Relaxed crystal structures

V2AuC (P63/mmc), relaxed in r2SCAN:
{"group": "P6_3/mmc", "cell": {"a": 2.936, "c": 13.252}, "sites": [["V", "4f", "1/3", "2/3", 0.5804], ["Au", "2c", "1/3", "2/3", 0.25], ["C", "2a", 0, 0, 0]]}

Ti2InC (P63/mmc), relaxed in PBEsol:
{"group": "P6_3/mmc", "cell": {"a": 3.108, "c": 14.034}, "sites": [["Ti", "4f", "1/3", "2/3", 0.5786], ["In", "2c", "1/3", "2/3", 0.25], ["C", "2a", 0, 0, 0]]}

Hf2InC (P63/mmc), relaxed in PBEsol:
{"group": "P6_3/mmc", "cell": {"a": 3.289, "c": 14.701}, "sites": [["Hf", "4f", "1/3", "2/3", 0.5825], ["In", "2c", "1/3", "2/3", 0.25], ["C", "2a", 0, 0, 0]]}
